Relaxed structures: Ge/Si0.3125Ge0.6875 on Si0.25Ge0.75(110)

Each layer is strained to the substrate's lattice, and an alloy is one quasirandom cell.

A superlattice of the two layers (Ge108Si20), relaxed in r2SCAN:
128
Lattice="7.9139 0 0 0 11.192 0 0 0 31.788" pbc="T T T"
Ge 3.961 0.001 1.009
Ge 1.98 4.2 0.997
Ge 5.934 4.19 1.027
Ge 3.964 5.611 1.016
Ge 7.907 5.606 1.015
Ge 1.979 9.788 1.013
Ge 5.934 9.764 0.96
Ge 7.91 11.191 1.002
Ge 3.959 1.389 3.018
Ge 7.912 1.389 3.012
Ge 1.979 2.803 3.004
Ge 5.935 2.801 3.028
Ge -0.001 6.99 3.023
Ge 3.957 6.99 3.024
Ge 1.978 8.4 3.021
Ge 5.935 8.402 2.997
Ge 0.001 0.006 5.023
Ge 3.956 0.005 5.026
Ge 1.978 4.187 5.018
Ge 5.935 4.189 5.031
Ge 0 5.6 5.028
Ge 3.957 5.599 5.027
Ge 1.978 9.787 5.028
Ge 5.936 9.789 5.011
Ge 0 1.391 7.033
Ge 3.957 1.391 7.035
Ge 1.978 2.802 7.028
Ge 5.936 2.801 7.035
Ge 0 6.989 7.033
Ge 3.957 6.989 7.031
Ge 1.978 8.4 7.036
Ge 5.936 8.4 7.023
Ge 0 0.005 9.044
Ge 3.957 0.003 9.044
Ge 1.978 4.191 9.035
Ge 5.935 4.191 9.038
Ge 0 5.601 9.041
Ge 3.957 5.601 9.036
Ge 1.978 9.785 9.046
Ge 5.936 9.785 9.038
Ge 3.958 1.393 11.05
Ge 1.979 2.805 11.043
Ge 5.935 2.806 11.044
Ge 3.958 6.984 11.043
Ge 5.935 8.397 11.048
Ge 0 1.396 11.051
Ge -0.001 6.985 11.051
Ge 1.979 8.395 11.053
Ge 0.001 0.005 13.058
Ge 3.956 0.007 13.059
Ge 1.979 4.185 13.055
Ge 5.935 4.183 13.056
Ge 0.001 5.6 13.062
Ge 3.956 5.604 13.054
Ge 1.978 9.787 13.058
Ge 5.937 9.787 13.057
Ge 3.951 7.012 15.048
Ge 0.006 1.361 15.089
Ge 3.952 1.37 15.088
Ge 1.973 2.795 15.063
Ge 5.941 2.783 15.057
Ge 0.006 6.989 15.074
Ge 1.971 8.433 15.09
Ge 5.942 8.411 15.075
Ge 1.945 4.221 17.045
Ge 5.97 4.224 17.02
Si -0.001 5.616 17.027
Ge 3.959 5.604 17.03
Si 3.929 11.162 17.034
Si 1.975 9.823 17.056
Ge 5.94 9.826 17.082
Si 0.029 11.184 17.065
Si 0.003 1.37 18.977
Ge 3.954 1.377 18.968
Ge 1.946 2.784 19.026
Ge 5.968 2.762 18.968
Ge 0.004 7.034 18.962
Ge 3.953 7.055 18.986
Si 1.975 8.42 18.954
Si 5.94 8.412 19.029
Ge 5.94 4.188 20.946
Ge 3.929 5.591 20.948
Ge 1.97 9.773 20.927
Ge 7.882 11.171 20.93
Si 1.974 4.197 20.961
Ge 0.028 5.598 20.953
Si 5.945 9.749 20.968
Ge 3.989 11.148 20.955
Ge 0.006 1.362 22.949
Ge 1.974 2.809 22.91
Ge 5.941 2.785 22.941
Ge 3.981 7.032 22.925
Si 5.944 8.419 22.918
Ge 3.952 1.368 22.953
Ge 7.889 7.01 22.951
Ge 1.97 8.426 22.961
Ge 1.947 4.229 24.9
Ge 5.968 4.223 24.904
Ge 3.965 5.615 24.904
Si 7.907 5.622 24.896
Si 1.975 9.825 24.918
Ge 5.939 9.804 24.899
Si 0.026 11.179 24.919
Si 3.931 11.159 24.895
Si 0.002 1.364 26.832
Ge 3.955 1.373 26.828
Ge 5.968 2.756 26.845
Ge 0.004 7.039 26.827
Si 1.974 8.425 26.817
Ge 1.945 2.783 26.881
Ge 3.952 7.061 26.862
Si 5.94 8.416 26.874
Si 1.973 4.199 28.819
Ge 5.941 4.194 28.813
Ge 0.027 5.597 28.811
Ge 3.93 5.587 28.814
Ge 1.97 9.774 28.791
Si 5.943 9.751 28.817
Ge 3.988 11.147 28.816
Ge 7.881 11.172 28.791
Ge 0 1.393 30.788
Ge 3.957 1.39 30.793
Ge 1.979 2.816 30.771
Ge 5.935 2.803 30.812
Ge 3.985 7.009 30.802
Ge 7.885 7.009 30.804
Ge 1.976 8.392 30.801
Si 5.937 8.407 30.76
